Relaxed point defects in BeSiN2 (Pna21)

Each is one defect in a periodic cell, named by the atoms that it adds and removes. Nearby atoms may have rearranged, and its site needn't be the most stable one. Unless it was free, the lattice is the bulk crystal's, which may come from another functional.

One interstitial Cu atom (Be32CuN64Si32, charge +1), loosely relaxed in r2SCAN:
129
Lattice="0 5.7412 -9.3459 0 -5.7412 -9.3459 -9.9417 5.7412 0" pbc="T T T"
N -2.102 2.168 -16.932
N -4.556 3.605 -16.904
N -7.043 5.004 -16.908
N -9.56 6.436 -16.942
Si -0.432 -0.721 -16.352
Si -7.893 3.587 -16.357
Be -2.907 0.71 -16.35
Be -5.389 2.159 -16.349
N -0.4 -0.7 -14.604
N -2.919 0.728 -14.579
N -0.417 2.131 -14.594
N -5.392 2.151 -14.555
N -7.861 3.571 -14.611
N -2.885 3.568 -14.594
N -5.359 5.033 -14.59
N -7.886 6.475 -14.58
Si -2.053 2.134 -14.051
Be -4.559 3.584 -14.053
Be -2.066 -0.721 -13.987
Si -4.546 0.736 -13.984
Si -7.05 2.154 -14.032
Be -9.543 3.589 -14.02
Be -7.067 5.022 -14.037
Si -9.524 6.454 -14.021
N -2.069 2.147 -12.309
N -7.083 2.168 -12.284
N -7.06 5.005 -12.275
N -2.033 5.04 -12.288
N -9.553 6.44 -12.271
N -4.561 6.463 -12.281
N -2.071 -0.73 -12.223
N -4.572 0.699 -12.248
N -9.537 3.607 -12.248
N -7.075 7.907 -12.248
N -9.523 9.347 -12.241
N -4.53 3.613 -12.127
Si -2.784 3.601 -11.781
Si -5.436 5.1 -11.751
Be -0.419 -3.59 -11.671
Si -2.911 -2.154 -11.669
Si -5.399 -0.73 -11.672
Si -0.431 -0.716 -11.675
Be -7.889 0.706 -11.686
Be -2.897 0.715 -11.67
Be -5.456 2.061 -11.746
Be -0.401 2.142 -11.683
Si -7.902 3.588 -11.702
Be -7.895 6.469 -11.681
Be -4.44 3.472 -10.357
N -5.447 2.053 -9.99
N -7.881 3.562 -9.952
N -2.821 3.561 -10.037
N -5.409 5.116 -10.026
N -0.437 -3.611 -9.9
N -2.887 -2.172 -9.919
N -5.374 -0.718 -9.921
N -0.405 -0.702 -9.927
N -7.916 0.705 -9.914
N -2.92 0.741 -9.898
N -0.433 2.133 -9.909
N -0.414 5.036 -9.939
N -7.904 6.487 -9.907
N -2.919 6.47 -9.899
N -5.403 7.881 -9.895
N -7.865 9.309 -9.92
Si -7.109 2.11 -9.365
Be -7.137 5.062 -9.37
Si -2.074 -3.591 -9.335
Be -4.565 -2.157 -9.335
Be -7.056 -0.735 -9.335
Be -2.079 -0.723 -9.336
Si -9.551 0.706 -9.339
Si -4.553 0.688 -9.333
Si -2.069 2.154 -9.344
Be -9.555 3.587 -9.342
Be -2.088 5.018 -9.35
Si -9.542 6.463 -9.34
Si -4.555 6.47 -9.334
Si -7.044 7.896 -9.336
Be -9.543 9.327 -9.341
Cu -5.456 3.665 -8.742
N -2.07 -0.733 -7.563
N -4.593 0.703 -7.586
N -7.085 2.162 -7.602
N -2.104 2.183 -7.598
N -9.528 3.606 -7.572
N -2.075 4.996 -7.569
N -9.558 6.444 -7.595
N -4.59 6.439 -7.58
N -7.07 7.909 -7.588
N -9.531 9.346 -7.571
N -7.038 5.004 -7.541
N -4.541 3.595 -7.173
Be -0.415 -3.592 -7.012
Si -2.914 -2.149 -7.007
Si -5.403 -0.724 -7.002
Si -0.427 -0.718 -7.009
Be -7.886 0.707 -7.001
Be -2.899 0.73 -7.007
Be -0.42 2.151 -7.005
Si -7.9 3.583 -6.988
Be -7.889 6.469 -7.001
Be -5.379 2.121 -6.902
Si -2.88 3.591 -6.934
Si -5.398 5.067 -6.882
N -0.392 -0.701 -5.264
N -2.906 0.748 -5.239
N -5.416 2.111 -5.178
N -0.422 2.131 -5.231
N -7.854 3.565 -5.244
N -2.833 3.578 -5.19
N -5.405 5.088 -5.161
N -7.886 6.477 -5.235
Be -2.057 -0.699 -4.701
Si -4.539 0.723 -4.673
Be -9.533 3.588 -4.67
Be -4.556 3.594 -4.662
Si -9.522 6.46 -4.675
Si -7.05 2.144 -4.647
Si -2.049 2.15 -4.64
Be -7.064 5.03 -4.632
N -2.089 2.163 -2.897
N -4.55 3.604 -2.883
N -7.045 5.004 -2.875
N -9.542 6.449 -2.925
Si -0.405 -0.707 -2.34
Be -2.893 0.728 -2.324
Be -5.387 2.168 -2.326
Si -7.888 3.586 -2.319

One interstitial Cu atom (Be32CuN64Si32, charge +3, atomic moments summing to 1.7 μB), loosely relaxed in r2SCAN:
129
Lattice="0 5.7412 -9.3459 0 -5.7412 -9.3459 -9.9417 5.7412 0" pbc="T T T"
N -2.09 2.161 -16.936
N -4.548 3.599 -16.908
N -7.033 4.997 -16.911
N -9.536 6.432 -16.949
Si -0.417 -0.728 -16.352
Si -7.888 3.58 -16.355
Be -2.878 0.716 -16.341
Be -5.378 2.167 -16.346
N -0.395 -0.708 -14.608
N -2.907 0.723 -14.575
N -5.383 2.138 -14.556
N -0.41 2.128 -14.597
N -7.851 3.563 -14.608
N -2.881 3.562 -14.595
N -5.356 5.026 -14.584
N -7.875 6.474 -14.594
Be -4.549 3.576 -14.068
Be -2.066 -0.719 -13.999
Si -4.524 0.741 -13.967
Si -7.04 2.141 -14.038
Si -2.044 2.134 -14.044
Be -9.538 3.58 -14.027
Be -7.056 5.016 -14.039
Si -9.521 6.45 -14.025
N -2.066 2.142 -12.3
N -7.071 2.153 -12.282
N -7.052 5.002 -12.26
N -2.038 5.027 -12.282
N -9.547 6.431 -12.278
N -4.566 6.447 -12.264
N -7.064 7.9 -12.256
N -2.068 -0.74 -12.234
N -4.571 0.703 -12.231
N -9.53 3.595 -12.248
N -9.517 9.339 -12.248
N -4.531 3.597 -12.109
Be -5.433 2.09 -11.768
Si -2.787 3.588 -11.766
Si -5.427 5.071 -11.755
Be -0.416 -3.601 -11.685
Si -2.904 -2.16 -11.669
Si -5.396 -0.734 -11.671
Si -0.428 -0.724 -11.686
Be -7.895 0.678 -11.724
Be -2.886 0.707 -11.67
Be -0.395 2.137 -11.69
Si -7.896 3.578 -11.731
Be -7.898 6.474 -11.7
Be -4.441 3.507 -10.292
N -7.85 3.543 -9.959
N -2.836 3.554 -10.008
N -5.378 5.053 -9.97
N -0.426 -3.621 -9.906
N -2.884 -2.178 -9.921
N -5.377 -0.706 -9.92
N -0.396 -0.71 -9.934
N -7.939 0.643 -9.946
N -2.914 0.733 -9.9
N -5.442 2.092 -9.926
N -0.432 2.13 -9.916
N -0.424 5.015 -9.946
N -7.913 6.501 -9.925
N -2.911 6.463 -9.9
N -5.4 7.856 -9.896
N -7.858 9.301 -9.928
Si -7.166 2.021 -9.433
Be -2.078 5.014 -9.354
Be -7.19 5.125 -9.437
Si -2.066 -3.593 -9.339
Be -4.555 -2.163 -9.336
Be -7.053 -0.766 -9.339
Be -2.073 -0.735 -9.339
Si -9.572 0.679 -9.349
Si -4.53 0.671 -9.317
Si -2.06 2.142 -9.349
Be -9.573 3.581 -9.342
Si -9.551 6.463 -9.349
Si -4.531 6.475 -9.322
Si -7.039 7.899 -9.341
Be -9.541 9.319 -9.347
Cu -5.805 3.638 -8.689
N -7.046 2.196 -7.66
N -2.065 -0.74 -7.568
N -4.581 0.696 -7.577
N -2.097 2.167 -7.605
N -9.522 3.602 -7.581
N -6.974 4.951 -7.581
N -2.062 5.001 -7.578
N -9.54 6.431 -7.602
N -4.571 6.438 -7.576
N -7.061 7.9 -7.591
N -9.522 9.339 -7.574
N -4.555 3.607 -7.268
Be -0.417 -3.604 -7.011
Si -2.904 -2.158 -7.007
Si -5.395 -0.738 -6.995
Si -0.428 -0.721 -7.009
Be -7.884 0.657 -6.996
Be -2.883 0.711 -6.998
Be -0.408 2.149 -7.006
Si -7.926 3.571 -6.972
Si -2.839 3.586 -6.973
Be -7.909 6.519 -7.003
Be -5.34 2.074 -6.89
Si -5.37 5.116 -6.843
N -0.387 -0.713 -5.269
N -7.84 3.559 -5.254
N -7.875 6.461 -5.255
N -2.903 0.733 -5.236
N -5.396 2.117 -5.19
N -0.422 2.127 -5.24
N -2.864 3.566 -5.232
N -5.376 5.071 -5.154
Be -2.056 -0.715 -4.696
Si -4.529 0.707 -4.667
Si -2.052 2.137 -4.654
Be -9.537 3.58 -4.667
Si -9.523 6.45 -4.686
Si -7.039 2.137 -4.648
Be -4.546 3.581 -4.63
Be -7.06 5.017 -4.632
N -2.091 2.159 -2.911
N -4.547 3.598 -2.876
N -7.037 4.993 -2.889
N -9.541 6.438 -2.938
Si -0.405 -0.719 -2.35
Be -2.883 0.72 -2.327
Be -5.385 2.159 -2.325
Si -7.884 3.578 -2.328

One interstitial Cu atom (Be32CuN64Si32, charge -1), loosely relaxed in r2SCAN:
129
Lattice="0 5.7412 -9.3459 0 -5.7412 -9.3459 -9.9417 5.7412 0" pbc="T T T"
N -7.116 4.884 -17.015
N -2.11 2.226 -16.933
N -4.61 3.701 -16.87
N -9.571 6.479 -16.949
Be -2.891 0.773 -16.358
Si -7.916 3.551 -16.37
Si -0.374 -0.674 -16.349
Be -5.398 2.261 -16.341
N -0.394 -0.696 -14.595
N -2.915 0.748 -14.582
N -5.409 2.138 -14.56
N -0.427 2.139 -14.578
N -7.873 3.562 -14.611
N -2.888 3.585 -14.595
N -5.354 4.95 -14.472
N -7.898 6.459 -14.505
Be -2.073 -0.709 -14.017
Si -4.555 0.729 -14.019
Si -7.051 2.153 -14.023
Si -2.068 2.168 -14.033
Be -9.542 3.593 -14.017
Be -4.561 3.567 -13.973
Be -7.042 5.007 -13.975
Si -9.538 6.462 -14
N -2.07 -0.738 -12.253
N -4.583 0.685 -12.283
N -7.088 2.168 -12.28
N -2.096 2.181 -12.284
N -2.073 5.023 -12.252
N -9.539 9.355 -12.25
N -9.533 3.609 -12.244
N -4.551 3.595 -12.198
N -7.048 5.003 -12.214
N -9.573 6.448 -12.249
N -4.573 6.447 -12.231
N -7.09 7.911 -12.23
Be -0.428 -3.584 -11.677
Si -2.925 -2.146 -11.681
Si -5.412 -0.737 -11.711
Si -0.436 -0.719 -11.676
Be -7.895 0.712 -11.693
Be -2.89 0.724 -11.709
Be -5.397 2.138 -11.696
Be -0.429 2.156 -11.675
Si -7.893 3.586 -11.684
Si -2.902 3.599 -11.698
Si -5.4 5.031 -11.678
Be -7.891 6.455 -11.658
N -5.388 -0.757 -9.977
N -2.885 0.741 -9.969
N -5.479 1.98 -10.011
N -2.823 3.616 -9.959
N -0.436 -3.594 -9.908
N -2.895 -2.15 -9.932
N -0.399 -0.703 -9.93
N -7.931 0.705 -9.941
N -0.435 2.136 -9.907
N -7.86 3.563 -9.94
N -5.369 5.124 -9.938
N -0.405 5.051 -9.941
N -7.892 6.47 -9.898
N -2.917 6.507 -9.885
N -5.421 7.923 -9.907
N -7.895 9.295 -9.945
Be -7.084 -0.757 -9.361
Si -4.528 0.624 -9.436
Si -7.092 2.104 -9.398
Si -2.078 2.162 -9.351
Si -2.069 -3.554 -9.327
Be -4.602 -2.124 -9.289
Be -2.071 -0.71 -9.345
Si -9.542 0.723 -9.322
Be -9.535 3.593 -9.339
Be -4.332 3.979 -9.349
Be -7.045 5.019 -9.337
Be -2.029 5.067 -9.325
Si -9.533 6.463 -9.342
Si -4.562 6.549 -9.325
Si -7.059 7.898 -9.34
Be -9.554 9.335 -9.338
Cu -5.056 2.475 -8.131
N -4.444 0.631 -7.713
N -4.326 4.052 -7.678
N -2.06 -0.719 -7.575
N -7.118 2.172 -7.639
N -2.099 2.213 -7.604
N -9.515 3.623 -7.569
N -7.026 5.014 -7.565
N -1.989 5.08 -7.559
N -9.565 6.448 -7.595
N -4.604 6.603 -7.58
N -7.095 7.879 -7.593
N -9.557 9.34 -7.564
Be -0.408 -3.583 -7.011
Si -2.971 -2.101 -7.003
Si -0.433 -0.717 -7.01
Be -2.894 0.733 -7.028
Be -0.434 2.164 -7.01
Si -7.874 3.589 -7.01
Si -2.829 3.681 -6.999
Si -5.393 5.168 -7.001
Be -7.889 6.457 -7.011
Si -5.558 -0.529 -6.904
Be -7.571 0.62 -6.893
Be -5.804 1.507 -6.623
N -0.406 -0.698 -5.262
N -7.854 3.558 -5.257
N -2.884 3.585 -5.265
N -5.379 5.059 -5.266
N -2.938 0.742 -5.234
N -0.448 2.135 -5.235
N -7.897 6.473 -5.238
N -5.417 2.126 -5.134
Be -2.09 -0.708 -4.676
Si -2.089 2.153 -4.673
Be -9.542 3.592 -4.676
Be -4.57 3.588 -4.694
Be -7.06 5.019 -4.677
Si -9.538 6.464 -4.678
Si -4.573 0.678 -4.629
Si -7.066 2.139 -4.613
N -2.107 2.177 -2.922
N -4.554 3.602 -2.921
N -7.055 4.996 -2.914
N -9.567 6.448 -2.934
Si -0.436 -0.707 -2.339
Be -2.907 0.732 -2.316
Be -5.394 2.163 -2.324
Si -7.907 3.589 -2.328

One interstitial Cu atom (Be32CuN64Si32, charge +2, atomic moments summing to 0.8 μB), loosely relaxed in r2SCAN:
129
Lattice="0 5.7412 -9.3459 0 -5.7412 -9.3459 -9.9417 5.7412 0" pbc="T T T"
N -2.096 2.171 -16.931
N -4.553 3.609 -16.905
N -7.038 5.007 -16.909
N -9.547 6.441 -16.944
Si -0.422 -0.716 -16.35
Si -7.891 3.591 -16.351
Be -2.895 0.721 -16.344
Be -5.389 2.175 -16.344
N -0.399 -0.699 -14.604
N -2.914 0.73 -14.579
N -5.391 2.148 -14.553
N -0.414 2.135 -14.593
N -7.857 3.575 -14.605
N -2.884 3.569 -14.592
N -5.358 5.036 -14.585
N -7.879 6.479 -14.584
Be -4.556 3.583 -14.055
Be -2.067 -0.714 -13.994
Si -4.536 0.74 -13.977
Si -2.049 2.138 -14.046
Si -7.049 2.153 -14.031
Be -9.541 3.59 -14.019
Be -7.059 5.025 -14.033
Si -9.522 6.457 -14.021
N -2.069 2.149 -12.303
N -7.081 2.162 -12.281
N -7.05 5.008 -12.257
N -2.037 5.036 -12.281
N -9.548 6.44 -12.272
N -4.566 6.457 -12.269
N -7.069 7.909 -12.253
N -2.068 -0.733 -12.23
N -4.571 0.695 -12.245
N -9.528 3.605 -12.241
N -9.521 9.347 -12.243
N -4.532 3.605 -12.111
Be -5.455 2.055 -11.753
Si -2.787 3.598 -11.77
Be -0.417 -3.591 -11.675
Si -2.908 -2.154 -11.67
Si -5.4 -0.733 -11.671
Si -0.428 -0.717 -11.679
Be -7.895 0.694 -11.704
Be -2.891 0.712 -11.672
Be -0.398 2.143 -11.684
Si -7.893 3.587 -11.708
Si -5.425 5.085 -11.739
Be -7.894 6.475 -11.685
Be -4.447 3.447 -10.335
N -5.452 2.044 -9.987
N -2.838 3.556 -10.017
N -5.384 5.087 -9.978
N -0.429 -3.61 -9.901
N -2.885 -2.172 -9.921
N -5.375 -0.724 -9.92
N -0.398 -0.704 -9.928
N -7.933 0.669 -9.93
N -2.917 0.736 -9.901
N -0.436 2.134 -9.911
N -7.849 3.555 -9.945
N -0.424 5.028 -9.939
N -7.909 6.497 -9.911
N -2.914 6.473 -9.897
N -5.402 7.87 -9.896
N -7.865 9.305 -9.92
Si -7.136 2.054 -9.403
Be -2.086 5.019 -9.352
Be -7.163 5.107 -9.369
Si -2.068 -3.586 -9.335
Be -4.56 -2.16 -9.335
Be -7.055 -0.753 -9.336
Be -2.076 -0.727 -9.337
Si -9.564 0.696 -9.342
Si -4.546 0.674 -9.337
Si -2.069 2.148 -9.346
Be -9.56 3.588 -9.336
Si -9.549 6.467 -9.341
Si -4.539 6.482 -9.323
Si -7.042 7.9 -9.334
Be -9.545 9.326 -9.342
Cu -5.633 3.639 -8.72
N -2.07 -0.731 -7.565
N -4.591 0.706 -7.588
N -7.057 2.187 -7.633
N -2.109 2.184 -7.601
N -9.525 3.61 -7.574
N -2.066 5.008 -7.573
N -9.558 6.448 -7.595
N -4.585 6.449 -7.574
N -7.068 7.913 -7.585
N -9.528 9.348 -7.57
N -7.036 5.013 -7.545
N -4.555 3.634 -7.25
Be -0.414 -3.591 -7.009
Si -2.91 -2.148 -7.005
Si -5.401 -0.725 -6.997
Si -0.43 -0.713 -7.008
Be -7.879 0.696 -6.999
Be -2.896 0.725 -7.005
Be -0.417 2.156 -7.004
Si -7.909 3.592 -6.982
Si -2.86 3.602 -6.959
Be -7.9 6.487 -6.997
Be -5.369 2.092 -6.902
Si -5.413 5.117 -6.863
N -0.392 -0.701 -5.264
N -2.906 0.746 -5.237
N -5.403 2.125 -5.192
N -0.427 2.136 -5.233
N -7.848 3.568 -5.248
N -2.859 3.577 -5.22
N -5.395 5.083 -5.16
N -7.886 6.477 -5.236
Be -2.058 -0.703 -4.697
Si -4.535 0.721 -4.668
Be -9.536 3.59 -4.668
Si -9.526 6.463 -4.676
Si -7.045 2.148 -4.65
Si -2.056 2.151 -4.648
Be -4.555 3.595 -4.641
Be -7.069 5.03 -4.629
N -2.091 2.165 -2.904
N -4.549 3.601 -2.883
N -7.043 5 -2.881
N -9.545 6.447 -2.928
Si -0.406 -0.71 -2.341
Be -2.888 0.729 -2.325
Be -5.388 2.165 -2.324
Si -7.888 3.585 -2.321
